Relaxed point defects in Ba3W2O9 (R-3c)

Each is one defect in a periodic cell, named by the atoms that it adds and removes. Nearby atoms may have rearranged, and its site needn't be the most stable one. Unless it was free, the lattice is the bulk crystal's, which may come from another functional.

Cl in place of one O atom (Ba12ClO35W8, charge -1), loosely relaxed in r2SCAN:
56
Lattice="-5.0792 -8.7975 0 -10.1584 0 0 0 -5.865 -9.3336" pbc="T T T"
W -5.102 -8.839 -9.078
Cl -6.034 -13.061 -8.298
O -5.99 -10.173 -8.275
O -3.475 -8.856 -8.277
O -5.888 -7.385 -8.309
O -10.882 -13.038 -8.171
O -8.713 -11.716 -8.161
O -10.907 -10.458 -8.161
Ba -13.442 -11.765 -8.1
Ba -8.471 -8.842 -8.142
Ba -3.431 -5.962 -8.088
O -11.036 -7.331 -7.902
O -8.473 -5.844 -7.906
W -10.059 -6.054 -6.956
W -10.135 -11.741 -6.708
O -11.781 -11.74 -5.923
O -9.324 -10.344 -5.89
O -4.263 -4.367 -5.913
O -4.227 -10.195 -5.778
Ba -11.842 -8.845 -5.776
O -6.687 -8.806 -5.755
O -9.272 -7.413 -5.776
O -4.246 -7.373 -5.754
Ba -6.723 -5.859 -5.819
O -1.618 -5.772 -5.809
O -9.45 -4.412 -5.829
Ba -6.785 -11.751 -5.627
W -5.058 -8.801 -4.975
W -10.151 -5.879 -4.475
O -8.463 -5.828 -3.669
O -11.02 -7.292 -3.631
O -10.963 -10.291 -3.457
O -5.787 -10.097 -3.526
O -13.748 -8.818 -3.511
Ba -8.449 -8.754 -3.498
O -5.805 -7.524 -3.504
Ba -3.301 -5.897 -3.475
O -10.95 -4.455 -3.539
O -5.836 -4.318 -3.499
Ba -8.525 -2.95 -3.539
O -3.4 -2.901 -3.417
W -5.056 -2.898 -2.672
W -5.06 -8.825 -2.035
Ba -6.839 -5.752 -1.469
O -6.705 -8.866 -1.29
O -4.221 -7.417 -1.272
Ba -11.833 -8.826 -1.162
O -4.358 -4.22 -1.207
O -6.559 -2.936 -1.243
O -4.339 -1.652 -1.204
O -9.322 -1.441 -1.244
O -9.326 -7.295 -1.1
O -11.79 -5.875 -1.058
O -9.324 -4.464 -1.075
Ba -1.701 -2.95 -1.128
W -10.142 -5.889 -0.299

Cl in place of one O atom (Ba12ClO35W8, charge -3), loosely relaxed in r2SCAN:
56
Lattice="-5.0792 -8.7975 0 -10.1584 0 0 0 -5.865 -9.3336" pbc="T T T"
W -5.111 -8.815 -9.317
O -6.021 -10.188 -8.459
O -3.474 -8.82 -8.389
O -5.923 -7.374 -8.363
Cl -6.088 -13.071 -8.273
O -10.886 -13.033 -8.173
Ba -13.53 -11.65 -8.165
O -8.732 -11.689 -8.159
O -10.944 -10.456 -8.166
Ba -8.371 -8.823 -8.183
Ba -3.492 -6.042 -8.125
O -11.059 -7.319 -7.871
O -8.501 -5.811 -7.89
W -10.079 -6.043 -6.938
W -10.159 -11.727 -6.713
O -11.814 -11.729 -5.944
O -9.348 -10.327 -5.904
O -4.289 -4.355 -5.919
O -4.223 -10.174 -5.803
O -6.704 -8.825 -5.776
O -9.276 -7.396 -5.762
O -4.273 -7.356 -5.759
Ba -6.735 -5.84 -5.812
O -1.636 -5.759 -5.778
O -9.49 -4.391 -5.814
Ba -11.84 -8.853 -5.74
Ba -6.834 -11.757 -5.574
W -5.077 -8.796 -4.998
W -10.169 -5.86 -4.45
O -8.479 -5.801 -3.663
O -5.791 -10.093 -3.551
O -11.036 -7.275 -3.617
O -13.764 -8.81 -3.525
Ba -8.519 -8.824 -3.474
O -5.823 -7.521 -3.526
Ba -3.369 -5.822 -3.454
O -10.969 -4.442 -3.51
O -5.871 -4.334 -3.46
Ba -8.436 -2.93 -3.531
O -10.976 -10.265 -3.427
O -3.386 -2.869 -3.369
W -5.074 -2.907 -2.508
W -5.076 -8.814 -2.06
Ba -6.847 -5.739 -1.46
O -6.721 -8.836 -1.316
O -4.233 -7.428 -1.27
O -6.789 -2.882 -1.291
Ba -11.835 -8.833 -1.18
O -4.239 -4.396 -1.248
Ba -1.713 -2.95 -1.153
O -9.38 -1.438 -1.246
O -4.294 -1.444 -1.221
O -9.307 -7.254 -1.111
O -11.796 -5.906 -1.061
O -9.367 -4.441 -1.074
W -10.154 -5.88 -0.292

Cl in place of one O atom (Ba12ClO35W8, charge -2, atomic moments summing to 0.9 μB), loosely relaxed in r2SCAN:
56
Lattice="-5.0792 -8.7975 0 -10.1584 0 0 0 -5.865 -9.3336" pbc="T T T"
W -5.104 -8.841 -9.082
Cl -6.048 -13.044 -8.316
O -5.998 -10.168 -8.278
O -3.473 -8.864 -8.291
O -5.871 -7.378 -8.312
O -10.883 -13.053 -8.176
O -8.721 -11.725 -8.152
O -10.921 -10.475 -8.153
Ba -13.461 -11.793 -8.088
Ba -8.503 -8.792 -8.114
Ba -3.394 -5.976 -8.065
O -11.012 -7.371 -7.908
O -8.457 -5.878 -7.92
W -10.084 -6.008 -6.944
W -10.141 -11.753 -6.705
O -11.792 -11.756 -5.924
O -9.327 -10.361 -5.879
O -4.288 -4.385 -5.907
O -4.199 -10.174 -5.795
Ba -11.801 -8.821 -5.794
O -6.672 -8.809 -5.77
O -9.26 -7.448 -5.781
O -4.237 -7.361 -5.765
Ba -6.773 -5.883 -5.84
O -1.66 -5.701 -5.795
O -9.489 -4.335 -5.819
Ba -6.791 -11.747 -5.624
W -5.043 -8.793 -4.986
W -10.153 -5.869 -4.513
O -8.456 -5.823 -3.674
O -11.013 -7.297 -3.639
Ba -8.549 -2.971 -3.568
O -10.972 -10.281 -3.46
O -5.781 -10.089 -3.546
O -13.744 -8.811 -3.517
Ba -8.47 -8.726 -3.531
O -5.799 -7.515 -3.516
Ba -3.266 -5.881 -3.5
O -10.964 -4.423 -3.528
O -5.841 -4.308 -3.503
O -3.404 -2.89 -3.421
W -5.062 -2.889 -2.677
W -5.059 -8.815 -2.052
Ba -6.846 -5.746 -1.488
O -6.707 -8.862 -1.312
O -4.22 -7.412 -1.28
O -9.327 -1.44 -1.266
Ba -11.843 -8.823 -1.156
O -4.363 -4.218 -1.215
O -6.562 -2.931 -1.246
O -4.344 -1.65 -1.209
O -9.325 -7.295 -1.101
O -9.326 -4.463 -1.06
Ba -1.686 -2.951 -1.143
O -11.792 -5.877 -1.048
W -10.141 -5.894 -0.292

Cl in place of one O atom (Ba12ClO35W8, atomic moments summing to 0.9 μB), loosely relaxed in r2SCAN:
56
Lattice="-5.0792 -8.7975 0 -10.1584 0 0 0 -5.865 -9.3336" pbc="T T T"
W -5.1 -8.837 -9.079
Cl -6.043 -13.048 -8.281
O -5.984 -10.177 -8.277
O -3.477 -8.846 -8.271
O -5.895 -7.387 -8.314
O -10.885 -13.033 -8.164
O -8.711 -11.707 -8.166
O -10.909 -10.455 -8.163
Ba -8.451 -8.883 -8.172
Ba -13.441 -11.73 -8.126
Ba -3.464 -5.938 -8.131
O -11.039 -7.325 -7.998
O -8.469 -5.835 -8.009
W -10.034 -6.088 -7.104
W -10.134 -11.739 -6.706
O -11.78 -11.744 -5.922
O -9.327 -10.33 -5.901
O -4.237 -4.357 -5.918
O -4.246 -10.217 -5.774
Ba -11.84 -8.835 -5.787
O -6.695 -8.803 -5.759
O -4.242 -7.377 -5.771
O -9.319 -7.323 -5.79
Ba -6.734 -5.859 -5.825
O -1.494 -5.866 -5.781
O -9.428 -4.56 -5.811
Ba -6.801 -11.715 -5.644
W -5.059 -8.797 -4.987
W -10.178 -5.834 -4.367
O -10.968 -7.277 -3.573
O -8.496 -5.866 -3.629
O -10.961 -10.293 -3.463
O -5.792 -10.094 -3.527
O -13.745 -8.812 -3.527
Ba -8.438 -8.766 -3.489
O -5.805 -7.519 -3.521
Ba -3.378 -5.911 -3.464
O -10.952 -4.445 -3.502
O -5.838 -4.321 -3.495
Ba -8.474 -2.892 -3.52
O -3.397 -2.91 -3.421
W -5.051 -2.897 -2.671
W -5.07 -8.822 -2.046
Ba -6.828 -5.755 -1.447
O -6.709 -8.854 -1.289
O -4.238 -7.407 -1.287
O -9.319 -1.431 -1.255
Ba -11.843 -8.824 -1.152
O -4.356 -4.217 -1.204
O -6.561 -2.936 -1.245
O -4.338 -1.651 -1.206
O -9.334 -7.296 -1.089
O -11.791 -5.869 -1.064
O -9.327 -4.465 -1.092
Ba -1.712 -2.933 -1.11
W -10.144 -5.882 -0.298

Cl in place of one O atom (Ba24ClO71W16, charge +1), loosely relaxed in r2SCAN:
112
Lattice="0 11.7299 4.6668 10.1584 -5.865 4.6668 10.1584 5.865 -4.6668" pbc="T T T"
O 9.358 4.403 -3.394
O 11.806 5.845 -3.395
W 10.321 5.569 -2.43
O 10.996 4.406 -1.168
O 5.883 1.509 -1.079
O 16.046 1.495 -1.087
Ba 8.432 2.868 -1.101
O 13.601 2.924 -1.075
O 3.434 2.95 -1.08
O 5.909 4.342 -1.073
O 16.051 4.339 -1.091
O 8.755 5.796 -1.112
Ba 13.614 5.865 -1.093
O 10.901 7.041 -1.114
O 10.946 10.269 -1.087
O 8.509 11.724 -1.087
O 10.995 13.108 -1.124
Ba 8.375 8.864 -0.967
W 5.067 2.933 -0.299
W 15.24 2.914 -0.299
W 10.157 11.715 -0.325
W 10.104 5.951 0.411
O 9.336 4.464 1.088
O 11.778 5.854 1.083
O 11.635 11.707 1.142
O 9.428 12.994 1.14
Ba 11.901 14.507 1.087
O 9.354 -1.383 1.18
Ba 6.742 0.037 1.157
O 11.803 0.034 1.221
Ba 16.817 -0.044 1.184
O 9.331 1.444 1.217
O 14.492 1.633 1.171
Cl 19.365 1.592 1.156
O 4.34 1.656 1.169
O 6.555 2.929 1.173
Ba 11.888 2.938 1.186
O 16.674 2.949 1.168
Ba 1.778 2.971 1.175
O 4.342 4.213 1.175
O 14.468 4.204 1.172
Ba 6.701 5.819 1.205
Ba 16.927 5.817 1.179
O 9.315 7.331 1.214
O 4.265 7.365 1.247
Ba 11.879 8.853 1.198
O 4.238 10.202 1.248
O 9.41 10.437 1.158
Ba 6.781 11.744 1.187
O 14.426 7.363 1.252
O 6.71 8.805 1.262
O 16.876 8.797 1.253
O 14.407 10.196 1.256
W 10.163 0.029 1.994
W 5.064 8.792 2.03
W 15.241 8.785 2.036
W 5.085 2.925 2.644
W 15.231 2.925 2.634
W 10.151 11.72 2.619
Ba 8.416 -2.821 3.263
O 8.672 0.017 3.448
O 5.908 1.509 3.423
O 16.075 1.52 3.421
O 3.445 2.909 3.422
O 13.592 2.908 3.418
O 16.034 4.349 3.43
O 5.885 4.352 3.427
O 10.986 10.312 3.4
O 8.512 11.723 3.4
O 10.961 13.141 3.388
O 10.88 -1.27 3.452
Ba 13.491 0.007 3.485
O 10.895 1.293 3.467
Ba 8.488 2.909 3.504
Ba 3.406 5.874 3.486
Ba 13.548 5.88 3.51
O 5.812 7.512 3.495
O 15.969 7.503 3.503
O 3.595 8.782 3.496
Ba 8.428 8.801 3.527
O 13.749 8.776 3.499
Ba 18.592 8.785 3.49
O 5.804 10.074 3.497
O 15.967 10.058 3.508
Ba 3.384 11.693 3.488
Ba 13.551 11.695 3.511
O 10.963 4.444 3.576
O 8.515 5.872 3.593
O 10.982 7.274 3.593
W 10.155 5.86 4.374
W 10.145 0.001 4.932
W 5.083 8.793 4.96
W 15.214 8.765 4.967
O 9.282 -1.372 5.712
O 11.784 -0.034 5.718
O 9.347 1.431 5.719
O 4.258 7.374 5.739
O 6.724 8.791 5.738
O 4.263 10.205 5.745
O 14.407 10.194 5.75
Ba 11.819 2.955 5.818
O 9.418 4.577 5.832
Ba 6.802 5.845 5.837
O 11.629 5.853 5.836
O 9.412 7.144 5.844
O 14.395 7.356 5.76
Ba 11.828 8.762 5.838
O 16.853 8.767 5.755
W 10.155 5.846 7.312
O 10.987 4.433 8.093
O 8.516 5.812 8.08
O 10.98 7.263 8.084

Cl in place of one O atom (Ba12ClO35W8, charge +1), loosely relaxed in HSE06:
56
Lattice="-5.0792 -8.7975 0 -10.1584 0 0 0 -5.865 -9.3336" pbc="T T T"
W -5.09 -8.82 -9.078
O -5.959 -10.185 -8.307
Ba -8.417 -8.957 -8.262
O -3.473 -8.823 -8.275
O -5.908 -7.391 -8.318
Cl -6.036 -13.061 -8.177
O -10.894 -13.024 -8.177
Ba -13.433 -11.701 -8.167
O -8.726 -11.715 -8.188
O -10.908 -10.464 -8.19
Ba -3.511 -5.904 -8.155
O -10.961 -7.313 -8.062
O -8.518 -5.871 -8.067
W -9.994 -6.154 -7.112
W -10.149 -11.726 -6.725
O -11.789 -11.74 -5.951
O -9.349 -10.309 -5.943
O -4.233 -4.33 -5.946
Ba -11.866 -8.852 -5.767
O -9.322 -7.301 -5.844
O -1.382 -5.923 -5.786
Ba -6.709 -5.834 -5.798
O -9.42 -4.681 -5.797
O -4.266 -10.206 -5.741
O -6.7 -8.777 -5.73
O -4.244 -7.365 -5.738
Ba -6.853 -11.634 -5.621
W -5.067 -8.781 -4.967
W -10.206 -5.771 -4.277
O -10.963 -7.253 -3.595
O -8.524 -5.87 -3.624
O -5.802 -10.063 -3.51
O -13.762 -8.795 -3.503
O -5.805 -7.51 -3.493
O -10.983 -4.396 -3.471
O -5.851 -4.318 -3.48
Ba -8.457 -2.835 -3.488
O -10.973 -10.29 -3.45
Ba -8.435 -8.757 -3.446
Ba -3.429 -5.921 -3.424
O -3.417 -2.889 -3.414
W -5.065 -2.895 -2.671
W -5.081 -8.814 -2.027
Ba -6.81 -5.755 -1.405
O -6.712 -8.844 -1.266
O -4.263 -7.4 -1.26
O -9.329 -1.424 -1.259
Ba -11.84 -8.834 -1.164
O -4.356 -4.198 -1.209
O -6.558 -2.936 -1.243
O -4.356 -1.655 -1.199
O -9.353 -7.306 -1.094
O -11.797 -5.878 -1.079
O -9.333 -4.488 -1.111
Ba -1.73 -2.926 -1.123
W -10.157 -5.891 -0.316

Cl in place of one O atom (Ba12ClO35W8, atomic moments summing to 0.9 μB), loosely relaxed in HSE06:
56
Lattice="-5.0792 -8.7975 0 -10.1584 0 0 0 -5.865 -9.3336" pbc="T T T"
W -5.108 -8.839 -9.083
Cl -6.041 -13.048 -8.293
O -5.992 -10.175 -8.292
O -3.489 -8.853 -8.283
O -5.896 -7.389 -8.325
O -10.876 -13.025 -8.16
O -8.72 -11.705 -8.158
O -10.907 -10.467 -8.154
Ba -8.461 -8.889 -8.163
Ba -13.429 -11.733 -8.129
Ba -3.481 -5.937 -8.131
O -11.076 -7.328 -8.011
O -8.452 -5.804 -8.026
W -10.03 -6.095 -7.163
W -10.134 -11.742 -6.702
O -11.777 -11.75 -5.93
O -9.329 -10.335 -5.906
O -4.229 -4.356 -5.929
O -4.25 -10.221 -5.768
Ba -11.821 -8.813 -5.792
O -6.689 -8.804 -5.753
O -4.238 -7.383 -5.764
O -9.343 -7.286 -5.79
Ba -6.764 -5.862 -5.832
O -1.438 -5.896 -5.76
O -9.424 -4.623 -5.788
Ba -6.797 -11.723 -5.641
W -5.055 -8.8 -4.991
W -10.181 -5.825 -4.335
O -10.95 -7.27 -3.56
O -8.505 -5.877 -3.618
O -5.782 -10.088 -3.537
O -13.753 -8.812 -3.531
Ba -8.43 -8.763 -3.5
O -5.799 -7.529 -3.527
Ba -3.395 -5.923 -3.465
O -10.95 -4.444 -3.488
O -5.835 -4.314 -3.484
Ba -8.464 -2.87 -3.522
O -10.954 -10.292 -3.45
O -3.397 -2.907 -3.41
W -5.048 -2.894 -2.668
W -5.069 -8.821 -2.059
Ba -6.834 -5.737 -1.453
O -6.706 -8.855 -1.312
O -4.245 -7.408 -1.304
O -6.553 -2.932 -1.25
O -9.323 -1.425 -1.269
O -4.365 -4.21 -1.206
O -4.342 -1.66 -1.202
Ba -11.838 -8.828 -1.146
O -9.335 -7.29 -1.07
O -9.329 -4.466 -1.072
Ba -1.722 -2.926 -1.096
O -11.787 -5.868 -1.047
W -10.144 -5.881 -0.287

Cl in place of one O atom (Ba12ClO35W8, charge -1), loosely relaxed in HSE06:
56
Lattice="-5.0792 -8.7975 0 -10.1584 0 0 0 -5.865 -9.3336" pbc="T T T"
W -5.103 -8.84 -9.081
Cl -6.029 -13.061 -8.298
O -5.992 -10.169 -8.289
O -3.48 -8.859 -8.29
O -5.885 -7.386 -8.324
O -10.878 -13.031 -8.171
O -8.723 -11.716 -8.161
O -10.908 -10.471 -8.161
Ba -13.447 -11.776 -8.099
Ba -8.482 -8.844 -8.14
Ba -3.427 -5.956 -8.081
O -11.036 -7.33 -7.891
O -8.472 -5.842 -7.899
W -10.058 -6.052 -6.961
W -10.134 -11.739 -6.709
O -11.779 -11.743 -5.937
O -9.327 -10.346 -5.901
O -4.264 -4.363 -5.925
O -4.231 -10.192 -5.767
Ba -11.838 -8.84 -5.775
O -9.279 -7.396 -5.777
Ba -6.73 -5.861 -5.815
O -1.597 -5.769 -5.806
O -9.46 -4.426 -5.829
O -6.683 -8.806 -5.744
O -4.246 -7.376 -5.744
Ba -6.782 -11.76 -5.618
W -5.057 -8.799 -4.972
W -10.15 -5.874 -4.467
O -8.464 -5.826 -3.672
O -11.015 -7.288 -3.638
O -5.782 -10.089 -3.527
O -13.756 -8.82 -3.512
Ba -8.441 -8.746 -3.501
O -5.799 -7.532 -3.502
Ba -3.298 -5.907 -3.48
O -10.948 -4.456 -3.541
O -5.833 -4.316 -3.487
Ba -8.534 -2.949 -3.544
O -10.961 -10.293 -3.447
O -3.403 -2.896 -3.405
W -5.056 -2.897 -2.671
W -5.057 -8.825 -2.042
Ba -6.835 -5.748 -1.471
O -6.7 -8.868 -1.304
O -4.222 -7.421 -1.286
O -9.323 -1.439 -1.258
Ba -11.83 -8.832 -1.166
O -4.365 -4.211 -1.208
O -6.551 -2.936 -1.245
O -4.344 -1.659 -1.203
O -9.329 -7.293 -1.086
O -9.325 -4.467 -1.06
Ba -1.708 -2.951 -1.129
O -11.788 -5.876 -1.042
W -10.142 -5.89 -0.294

Cl in place of one O atom (Ba12ClO35W8, charge -2, atomic moments summing to 0.9 μB), loosely relaxed in HSE06:
56
Lattice="-5.0792 -8.7975 0 -10.1584 0 0 0 -5.865 -9.3336" pbc="T T T"
W -5.104 -8.843 -9.086
Cl -6.042 -13.043 -8.315
O -6 -10.164 -8.29
O -3.477 -8.873 -8.304
O -5.863 -7.383 -8.324
O -10.877 -13.049 -8.175
O -8.732 -11.727 -8.15
O -10.92 -10.493 -8.152
Ba -13.457 -11.815 -8.084
Ba -8.521 -8.779 -8.104
Ba -3.386 -5.978 -8.058
O -11.006 -7.385 -7.907
O -8.45 -5.89 -7.922
W -10.09 -5.998 -6.956
W -10.143 -11.756 -6.705
O -11.79 -11.758 -5.936
O -9.331 -10.369 -5.89
Ba -6.791 -5.89 -5.851
O -4.288 -4.383 -5.919
O -4.203 -10.17 -5.785
Ba -11.786 -8.806 -5.801
O -6.666 -8.809 -5.761
O -9.269 -7.425 -5.77
O -4.236 -7.363 -5.755
O -1.643 -5.694 -5.785
O -9.5 -4.346 -5.81
Ba -6.784 -11.757 -5.611
W -5.04 -8.791 -4.986
W -10.151 -5.867 -4.505
O -8.455 -5.813 -3.681
O -11.02 -7.287 -3.648
Ba -8.56 -2.967 -3.574
O -5.777 -10.078 -3.549
O -13.754 -8.809 -3.52
Ba -8.466 -8.713 -3.541
O -5.795 -7.523 -3.517
Ba -3.262 -5.885 -3.504
O -10.961 -4.427 -3.529
O -5.836 -4.303 -3.49
O -10.968 -10.284 -3.448
O -3.408 -2.882 -3.409
W -5.061 -2.885 -2.674
W -5.059 -8.815 -2.06
Ba -6.845 -5.737 -1.492
O -6.703 -8.861 -1.329
O -4.223 -7.415 -1.297
O -9.329 -1.436 -1.286
O -4.37 -4.21 -1.217
O -6.552 -2.93 -1.247
O -4.347 -1.657 -1.206
Ba -11.842 -8.832 -1.147
O -9.326 -7.293 -1.087
Ba -1.693 -2.953 -1.137
O -11.79 -5.881 -1.032
O -9.326 -4.467 -1.041
W -10.142 -5.896 -0.286

Cl in place of one O atom (Ba12ClO35W8, charge -3), loosely relaxed in HSE06:
56
Lattice="-5.0792 -8.7975 0 -10.1584 0 0 0 -5.865 -9.3336" pbc="T T T"
W -5.113 -8.815 -9.318
O -6.02 -10.186 -8.468
O -3.477 -8.822 -8.4
O -5.921 -7.375 -8.374
Cl -6.087 -13.073 -8.272
O -10.881 -13.025 -8.174
O -8.745 -11.688 -8.158
Ba -13.537 -11.649 -8.168
O -10.944 -10.468 -8.165
Ba -8.366 -8.827 -8.186
Ba -3.498 -6.049 -8.125
O -11.053 -7.321 -7.862
O -8.502 -5.807 -7.881
W -10.078 -6.041 -6.942
W -10.161 -11.726 -6.716
O -11.814 -11.732 -5.961
O -9.352 -10.328 -5.919
O -4.288 -4.351 -5.936
O -4.225 -10.173 -5.787
O -6.701 -8.824 -5.762
O -9.283 -7.381 -5.763
Ba -6.743 -5.838 -5.81
O -1.618 -5.759 -5.778
O -9.5 -4.403 -5.814
Ba -11.835 -8.846 -5.735
O -4.273 -7.358 -5.744
Ba -6.83 -11.767 -5.561
W -5.076 -8.796 -4.994
W -10.166 -5.859 -4.447
O -8.479 -5.802 -3.669
O -5.785 -10.085 -3.552
O -11.033 -7.271 -3.625
O -13.773 -8.809 -3.525
Ba -8.523 -8.827 -3.472
O -5.817 -7.53 -3.525
Ba -3.367 -5.818 -3.453
O -10.964 -4.445 -3.518
O -5.866 -4.334 -3.45
Ba -8.433 -2.93 -3.529
O -10.977 -10.268 -3.42
O -3.388 -2.864 -3.362
W -5.072 -2.905 -2.509
W -5.075 -8.815 -2.063
Ba -6.845 -5.731 -1.46
O -6.717 -8.838 -1.329
O -4.237 -7.429 -1.285
O -4.247 -4.381 -1.251
O -6.774 -2.883 -1.292
O -9.379 -1.434 -1.26
Ba -11.827 -8.844 -1.184
Ba -1.724 -2.95 -1.156
O -4.3 -1.454 -1.219
O -9.31 -7.252 -1.095
O -9.369 -4.444 -1.059
O -11.795 -5.905 -1.047
W -10.155 -5.879 -0.289
